Relaxed structures: I4/mcm TiSb2(101) on P21212 Pd7Se4(010)

5 cells of TiSb2(101) on 4 of Pd7Se4(010), with [10-1] along [101]; the film is strained by +1.7% and −1.0% in the plane and +0.0% along its normal. The learned potential PET-MAD placed the film on the substrate, for up to three pairs of terminations. DFT then relaxed up to 6 Å on each side of the interface, with the rest of the substrate held and the rest of the film rigid, and the same atoms of each slab alone.

The interface (84 Pd, 60 Sb, 48 Se and 30 Ti atoms), relaxed in r2SCAN+rVV10:
222
Lattice="5.3149 6.9878 0 -15.9448 6.9878 0 0 0 40.32" pbc="T T F"
Se -4.242 2.273 6.555
Se 1.073 2.273 6.555
Se -9.557 9.261 6.555
Se -4.242 9.261 6.555
Pd -7.952 4.08 6.903
Pd -2.638 4.08 6.903
Pd 2.677 4.08 6.903
Pd -7.952 11.068 6.903
Se -11.602 5.826 7.16
Se -6.287 5.826 7.16
Se -0.972 5.826 7.16
Se 4.343 5.826 7.16
Pd -13.288 7.596 7.295
Pd -7.973 7.596 7.295
Pd -2.658 7.596 7.295
Pd 2.657 7.596 7.295
Pd -0.751 2.535 8.117
Pd -11.381 9.523 8.117
Pd -6.066 9.523 8.117
Pd -0.751 9.523 8.117
Pd -9.896 4.812 8.614
Pd -4.581 4.812 8.614
Pd 0.734 4.812 8.614
Pd -9.896 11.8 8.614
Se -7.937 3.479 9.422
Se -2.622 3.479 9.422
Se -13.252 10.467 9.422
Se -7.937 10.467 9.422
Se -14.224 6.947 9.474
Se -8.909 6.947 9.474
Se -3.594 6.947 9.474
Se 1.721 6.947 9.474
Pd -11.583 6.966 9.484
Pd -6.268 6.966 9.484
Pd -0.953 6.966 9.484
Pd 4.362 6.966 9.484
Pd -4.495 2.156 10.328
Pd 0.82 2.156 10.328
Pd -9.81 9.143 10.328
Pd -4.495 9.143 10.328
Pd -6.178 4.384 10.818
Pd -0.863 4.384 10.818
Pd -11.492 11.372 10.818
Pd -6.178 11.372 10.818
Se -0.977 1.223 11.72
Se -11.607 8.21 11.72
Se -6.292 8.21 11.72
Se -0.977 8.21 11.72
Pd -13.253 6.382 11.781
Pd -7.938 6.382 11.781
Pd -2.623 6.382 11.781
Pd 2.692 6.382 11.781
Pd -2.692 2.888 12.274
Se -9.652 4.716 12.335
Se -4.338 4.716 12.335
Se 0.977 4.716 12.335
Pd -13.322 9.876 12.274
Pd -8.007 9.876 12.274
Pd -2.692 9.876 12.274
Se -9.652 11.704 12.335
Pd -15.083 7.872 13.237
Pd -9.768 7.872 13.237
Pd -4.454 7.872 13.237
Pd 0.861 7.872 13.237
Pd -11.422 5.668 13.749
Pd -6.107 5.668 13.749
Pd -0.792 5.668 13.749
Pd -11.422 12.655 13.749
Se -7.065 3.494 14.602
Pd -4.376 3.494 14.602
Se -1.75 3.494 14.602
Pd 0.939 3.494 14.602
Se -13.29 6.988 14.602
Se -7.975 6.988 14.602
Se -2.66 6.988 14.602
Se 2.655 6.988 14.602
Se -12.38 10.482 14.602
Pd -9.691 10.482 14.602
Se -7.065 10.482 14.602
Pd -4.376 10.482 14.602
Pd -0.792 1.32 15.455
Pd -11.422 8.308 15.455
Pd -6.107 8.308 15.455
Pd -0.792 8.308 15.455
Pd -9.772 6.072 15.948
Pd -4.458 6.093 15.91
Pd 0.877 6.122 15.979
Pd -9.776 13.105 15.993
Se -4.366 2.174 16.916
Se 0.986 2.275 16.856
Pd -2.643 3.976 16.899
Pd -7.985 4.076 16.892
Pd 2.639 4.153 16.9
Se -9.72 9.34 16.867
Se -4.35 9.287 16.867
Pd -8.078 11.143 16.888
Pd -7.995 7.667 17.309
Se -6.366 5.821 17.35
Pd -13.205 7.605 17.392
Pd -2.631 7.607 17.442
Se -11.606 5.695 17.463
Se -0.994 5.754 17.463
Pd 2.783 7.55 17.516
Se -11.519 12.724 17.635
Pd -6.277 9.661 18.28
Pd -11.568 9.648 18.385
Pd -0.766 2.622 18.474
Pd -0.853 9.624 18.509
Pd -4.412 5.203 18.613
Pd -9.747 4.791 18.846
Pd 0.845 4.853 18.882
Pd -9.697 11.696 19.067
Se -2.895 3.501 19.515
Se -8.971 7.085 19.52
Se -14.026 6.962 19.686
Pd -6.28 7.246 19.721
Se 2.531 3.36 19.787
Pd -11.53 6.93 19.786
Pd -1.035 6.861 19.829
Se -3.764 7.292 19.872
Se -7.909 10.151 20.05
Se -2.707 10.429 19.968
Se 1.815 6.841 20.061
Pd 4.341 7.063 20.057
Pd -5.839 4.569 20.736
Pd -10.202 9.127 20.659
Pd -5.317 10.088 20.812
Pd -4.549 2.002 20.899
Pd 0.822 1.994 20.897
Pd -0.867 4.32 20.927
Ti -3.231 5.34 21.25
Pd -9.636 5.703 21.68
Pd -9.466 11.574 21.82
Sb -12.006 10.768 22.026
Sb -1.662 2.133 22.061
Sb -6.965 6.48 22.193
Ti -12.897 7.845 22.222
Sb -1.426 7.963 22.161
Sb -6.82 12.085 22.303
Ti 2.851 6.473 22.429
Ti -7.765 3.64 22.508
Ti -7.603 9.331 22.474
Sb -15.558 6.915 22.692
Sb -4.854 3.677 23.014
Sb 0.489 5.057 22.984
Sb -10.059 8.017 23.02
Sb -4.819 9.215 23.165
Sb -4.164 6.565 24.123
Sb 1.167 2.511 24.21
Sb -9.438 5.142 24.319
Sb 1.128 8.021 24.28
Sb -9.441 10.756 24.321
Ti -1.319 6.476 24.694
Ti -11.95 9.318 24.734
Ti -1.303 1.007 24.755
Ti -6.598 5.116 24.793
Ti -6.602 10.682 24.86
Sb 3.263 5.146 25.093
Sb -12.709 6.533 25.081
Sb -2.013 3.734 25.164
Sb -7.406 7.902 25.176
Sb -2.056 9.303 25.183
Sb -9.969 13.568 26.412
Sb -4.599 3.799 26.511
Sb 0.675 5.172 26.474
Sb -9.968 8.003 26.513
Sb -4.626 9.377 26.531
Ti -0.123 2.393 26.942
Ti -10.769 5.215 26.935
Ti -5.43 6.584 26.919
Ti -0.13 7.984 26.926
Ti -10.775 10.795 26.914
Sb -7.899 5.093 27.357
Sb -2.584 6.491 27.357
Sb 2.731 7.888 27.357
Sb -13.214 9.286 27.357
Sb -7.899 10.683 27.357
Sb -1.874 3.994 28.669
Sb 3.441 5.391 28.669
Sb -12.504 6.789 28.669
Sb -7.189 8.186 28.669
Sb -1.874 9.584 28.669
Ti -4.337 2.509 29.114
Ti 0.978 3.906 29.114
Ti -9.652 6.701 29.114
Ti -4.337 8.099 29.114
Ti -9.652 12.291 29.114
Sb 0.173 1.126 29.538
Sb -5.142 5.318 29.538
Sb 0.173 6.716 29.538
Sb -10.457 9.511 29.538
Sb -5.142 10.909 29.538
Sb -2.41 1.203 30.827
Sb -7.725 5.396 30.827
Sb -2.41 6.794 30.827
Sb -13.04 9.589 30.827
Sb -7.725 10.986 30.827
Ti -3.152 4.012 31.227
Ti 2.163 5.41 31.227
Ti -13.782 6.807 31.227
Ti -8.467 8.205 31.227
Ti -3.152 9.602 31.227
Sb -5.55 2.503 31.897
Sb -0.235 3.901 31.897
Sb -10.865 6.696 31.897
Sb -5.55 8.094 31.897
Sb -10.865 12.286 31.897
Sb 0.357 1.217 33.169
Sb -4.957 5.409 33.169
Sb 0.358 6.807 33.169
Sb -10.272 9.602 33.169
Sb -4.957 11 33.169
Ti -7.504 4.088 33.332
Ti -2.189 5.485 33.332
Ti 3.126 6.883 33.332
Ti -12.819 8.28 33.332
Ti -7.504 9.678 33.332
Sb -2.711 2.775 33.826
Sb 2.604 4.172 33.826
Sb -8.026 6.968 33.826
Sb -2.711 8.365 33.826
Sb -8.026 12.558 33.826

The strained slab of I4/mcm TiSb2(101) alone (60 Sb and 30 Ti atoms), relaxed in r2SCAN+rVV10:
90
Lattice="5.3149 6.9878 0 -15.9448 6.9878 0 0 0 25.6" pbc="T T F"
Sb -1.837 2.124 6.861
Sb -7.014 6.271 7.016
Sb -1.684 7.698 7.032
Sb -12.208 10.615 7.063
Sb -7.403 11.997 7.231
Sb -15.589 7.214 7.368
Ti -12.881 7.992 7.535
Ti -7.559 3.638 7.557
Ti -2.232 5.064 7.565
Ti 3.021 6.502 7.559
Ti -7.572 9.167 7.612
Sb -10.148 7.842 7.715
Sb -4.807 3.718 7.816
Sb 0.501 5.155 7.781
Sb -4.814 9.33 7.77
Sb -9.496 5.225 8.993
Sb -4.201 6.659 8.965
Sb -9.463 10.674 9.034
Sb 1.187 2.576 9.133
Sb 1.115 8.084 9.075
Ti -1.315 1.017 9.648
Ti -6.615 5.139 9.675
Ti -1.297 6.561 9.694
Ti -11.916 9.352 9.673
Ti -6.589 10.7 9.719
Sb -2.045 3.769 10.085
Sb 3.293 5.183 10.074
Sb -12.663 6.562 10.073
Sb -7.351 7.913 10.11
Sb -2.048 9.334 10.097
Sb -9.941 13.619 11.344
Sb -4.627 3.83 11.389
Sb 0.694 5.224 11.389
Sb -9.933 8.023 11.407
Sb -4.613 9.422 11.399
Ti -0.114 2.445 11.823
Ti -10.733 5.24 11.822
Ti -5.416 6.63 11.821
Ti -0.101 8.035 11.827
Ti -10.721 10.843 11.795
Sb -7.878 5.131 12.258
Sb -2.563 6.529 12.258
Sb 2.752 7.926 12.258
Sb -13.193 9.324 12.258
Sb -7.878 10.722 12.258
Sb -1.853 4.032 13.569
Sb 3.462 5.429 13.569
Sb -12.483 6.827 13.569
Sb -7.168 8.225 13.569
Sb -1.853 9.622 13.569
Ti -4.316 2.547 14.014
Ti 0.999 3.944 14.014
Ti -9.631 6.739 14.014
Ti -4.316 8.137 14.014
Ti -9.631 12.33 14.014
Sb 0.194 1.164 14.438
Sb -5.12 5.357 14.438
Sb 0.194 6.754 14.438
Sb -10.435 9.549 14.438
Sb -5.12 10.947 14.438
Sb -2.389 1.242 15.727
Sb -7.704 5.434 15.727
Sb -2.389 6.832 15.727
Sb -13.019 9.627 15.727
Sb -7.704 11.025 15.727
Ti -3.131 4.05 16.127
Ti 2.184 5.448 16.127
Ti -13.761 6.846 16.127
Ti -8.446 8.243 16.127
Ti -3.131 9.641 16.127
Sb -5.528 2.542 16.797
Sb -0.213 3.939 16.797
Sb -10.843 6.734 16.797
Sb -5.528 8.132 16.797
Sb -10.843 12.325 16.797
Sb 0.379 1.255 18.07
Sb -4.936 5.448 18.07
Sb 0.379 6.845 18.07
Sb -10.251 9.64 18.07
Sb -4.936 11.038 18.07
Ti -7.482 4.126 18.232
Ti -2.167 5.524 18.232
Ti 3.147 6.921 18.232
Ti -12.797 8.319 18.232
Ti -7.482 9.716 18.232
Sb -2.69 2.813 18.726
Sb 2.625 4.211 18.726
Sb -8.005 7.006 18.726
Sb -2.69 8.403 18.726
Sb -8.005 12.596 18.726

The interface (84 Pd, 60 Sb, 48 Se and 30 Ti atoms), relaxed in r2SCAN+rVV10:
222
Lattice="5.3149 6.9878 0 -15.9448 6.9878 0 0 0 40.96" pbc="T T F"
Pd 0.593 1.115 6.726
Pd -10.037 8.103 6.726
Pd -4.722 8.103 6.726
Pd 0.593 8.103 6.726
Pd -11.416 5.773 7.176
Pd -6.101 5.773 7.176
Pd -0.786 5.773 7.176
Pd -11.416 12.761 7.176
Se -13.387 7.109 7.547
Se -8.072 7.109 7.547
Se -2.757 7.109 7.547
Se 2.558 7.109 7.547
Se -7.178 3.689 7.802
Se -1.863 3.689 7.802
Se -12.492 10.677 7.802
Se -7.177 10.677 7.802
Pd -4.556 3.623 7.998
Pd 0.759 3.623 7.998
Pd -9.871 10.611 7.998
Pd -4.556 10.61 7.998
Pd -1.075 1.47 8.75
Pd -11.704 8.457 8.75
Pd -6.389 8.457 8.75
Pd -1.075 8.457 8.75
Pd -9.697 6.243 9.153
Pd -4.382 6.243 9.153
Pd 0.932 6.243 9.153
Pd -9.697 13.231 9.153
Se -4.375 2.231 10.094
Se 0.94 2.231 10.094
Pd -7.97 4.105 10.142
Pd -2.655 4.105 10.142
Pd 2.66 4.105 10.142
Se -9.689 9.219 10.094
Se -4.375 9.219 10.094
Pd -7.97 11.093 10.142
Se -11.56 5.811 10.688
Se -6.245 5.811 10.688
Se -0.93 5.811 10.688
Se 4.385 5.811 10.688
Pd -13.278 7.606 10.747
Pd -7.964 7.606 10.747
Pd -2.649 7.606 10.747
Pd 2.666 7.606 10.747
Pd -0.851 2.591 11.635
Pd -11.48 9.578 11.635
Pd -6.166 9.578 11.635
Pd -0.851 9.578 11.635
Pd -9.838 4.814 12.117
Pd -4.523 4.814 12.117
Pd 0.792 4.814 12.117
Pd -9.838 11.802 12.117
Se -7.97 3.494 12.97
Se -2.655 3.494 12.97
Se -14.195 6.988 12.97
Pd -11.569 6.988 12.97
Se -8.88 6.988 12.97
Pd -6.254 6.988 12.97
Se -3.565 6.988 12.97
Pd -0.939 6.988 12.97
Se 1.75 6.988 12.97
Pd 4.376 6.988 12.97
Se -13.284 10.482 12.97
Se -7.969 10.482 12.97
Pd -4.523 2.174 13.823
Pd 0.792 2.174 13.823
Pd -9.838 9.162 13.823
Pd -4.523 9.162 13.823
Pd -6.176 4.378 14.335
Pd -0.861 4.378 14.335
Pd -11.491 11.366 14.335
Pd -6.176 11.366 14.335
Se -0.977 1.223 15.237
Se -11.607 8.21 15.237
Se -6.292 8.21 15.237
Se -0.977 8.21 15.237
Pd -13.253 6.382 15.297
Pd -7.938 6.382 15.297
Pd -2.623 6.382 15.297
Pd 2.692 6.382 15.297
Pd -2.692 2.888 15.791
Pd -13.322 9.876 15.791
Pd -8.007 9.876 15.791
Pd -2.692 9.876 15.791
Se -9.652 4.716 15.852
Se -4.338 4.716 15.852
Se 0.977 4.716 15.852
Se -9.652 11.704 15.852
Pd -15.077 7.833 16.74
Pd 0.875 7.915 16.734
Pd -9.793 7.814 16.762
Pd -4.44 7.878 16.758
Pd -0.761 5.712 17.249
Pd -11.442 12.624 17.238
Pd -11.459 5.578 17.255
Pd -6.104 5.681 17.295
Se -7.065 3.51 18.148
Pd 0.929 3.474 18.083
Pd -4.293 3.607 18.11
Se -13.347 6.83 18.113
Se -8.03 6.925 18.145
Se 2.654 6.998 18.061
Se -2.595 7.075 18.115
Se -12.407 10.406 18.105
Pd -9.793 10.38 18.063
Se -7.154 10.375 18.069
Pd -4.359 10.455 18.096
Se -1.666 3.523 18.165
Pd -0.745 1.284 18.901
Pd -11.508 8.158 18.957
Pd -6.184 8.253 18.965
Pd -0.695 8.415 18.994
Pd 0.904 6.038 19.428
Pd -9.798 5.913 19.469
Pd -4.345 6.146 19.492
Pd -9.889 12.903 19.459
Se -4.536 9.377 20.348
Se -4.265 2.664 20.369
Pd -8.131 10.64 20.429
Pd 2.582 3.702 20.525
Se 1.044 1.689 20.557
Se -9.944 9.004 20.569
Pd -8.028 4.045 20.654
Pd -2.525 4.37 20.68
Pd 2.608 7.717 20.744
Se -11.567 5.102 20.945
Se 4.122 5.743 20.913
Pd -13.138 6.983 20.934
Pd -2.601 7.944 20.905
Se -0.866 6.185 21.048
Pd -7.97 7.431 21.034
Se -6.12 5.586 21.051
Sb -9.242 5.647 22.583
Sb -9.205 11.272 22.735
Sb 1.464 3.141 22.846
Ti -4.738 4.18 22.774
Ti -15.498 6.919 22.755
Sb -4.036 7.063 22.855
Ti -4.682 9.831 22.866
Ti -9.976 8.433 23.017
Sb 1.452 8.431 22.959
Ti 0.579 5.718 23.083
Sb -1.877 9.709 23.212
Sb -1.915 4.201 23.346
Sb -7.127 8.406 23.385
Sb -12.49 7.108 23.467
Sb 3.401 5.626 23.757
Sb -1.272 1.625 24.637
Sb -6.591 11.452 24.638
Sb -6.584 5.799 24.668
Sb -1.294 7.214 24.712
Sb -11.857 9.979 24.728
Ti -8.967 4.333 25.16
Ti -3.67 5.685 25.232
Ti -14.325 8.513 25.185
Ti -8.955 9.917 25.226
Ti 1.641 7.132 25.387
Sb -4.469 2.951 25.648
Sb -9.739 7.115 25.618
Sb -4.424 8.549 25.634
Sb -9.758 12.747 25.604
Sb 0.837 4.339 25.706
Sb -12.331 7.199 26.948
Sb -7.023 8.588 26.925
Sb -1.726 9.991 26.922
Sb -1.742 4.408 26.961
Sb 3.62 5.822 26.986
Ti -2.501 1.628 27.411
Ti -7.826 5.793 27.377
Ti -2.517 7.197 27.386
Ti -13.146 9.98 27.394
Ti -7.817 11.394 27.375
Sb 0.345 1.512 27.827
Sb -4.97 5.704 27.827
Sb 0.345 7.102 27.827
Sb -10.285 9.897 27.827
Sb -4.97 11.294 27.827
Sb -4.26 3.207 29.139
Sb 1.055 4.605 29.139
Sb -9.575 7.4 29.139
Sb -4.26 8.797 29.139
Sb -9.575 12.99 29.139
Ti -1.408 3.12 29.583
Ti -12.038 5.915 29.583
Ti -6.723 7.312 29.583
Ti -1.408 8.71 29.583
Ti -12.038 11.505 29.583
Sb -7.528 4.532 30.007
Sb -2.213 5.929 30.007
Sb 3.102 7.327 30.007
Sb -12.843 8.725 30.007
Sb -7.528 10.122 30.007
Sb 0.518 1.815 31.296
Sb -10.111 4.61 31.296
Sb -4.796 6.007 31.296
Sb 0.518 7.405 31.296
Sb -10.111 10.2 31.296
Ti -5.538 3.226 31.696
Ti -0.223 4.623 31.696
Ti -10.853 7.418 31.696
Ti -5.538 8.816 31.696
Ti -10.853 13.009 31.696
Sb -2.621 3.115 32.366
Sb 2.694 4.512 32.366
Sb -13.251 5.91 32.366
Sb -7.936 7.307 32.366
Sb -2.621 8.705 32.366
Sb -7.343 4.623 33.639
Sb -2.028 6.02 33.639
Sb 3.286 7.418 33.639
Sb -12.658 8.816 33.639
Sb -7.343 10.213 33.639
Ti -4.575 4.699 33.801
Ti 0.74 6.096 33.801
Ti -15.205 7.494 33.801
Ti -9.89 8.892 33.801
Ti -4.575 10.289 33.801
Sb 0.218 3.386 34.295
Sb -10.412 6.181 34.295
Sb -5.097 7.579 34.295
Sb 0.218 8.976 34.295
Sb -10.412 11.771 34.295
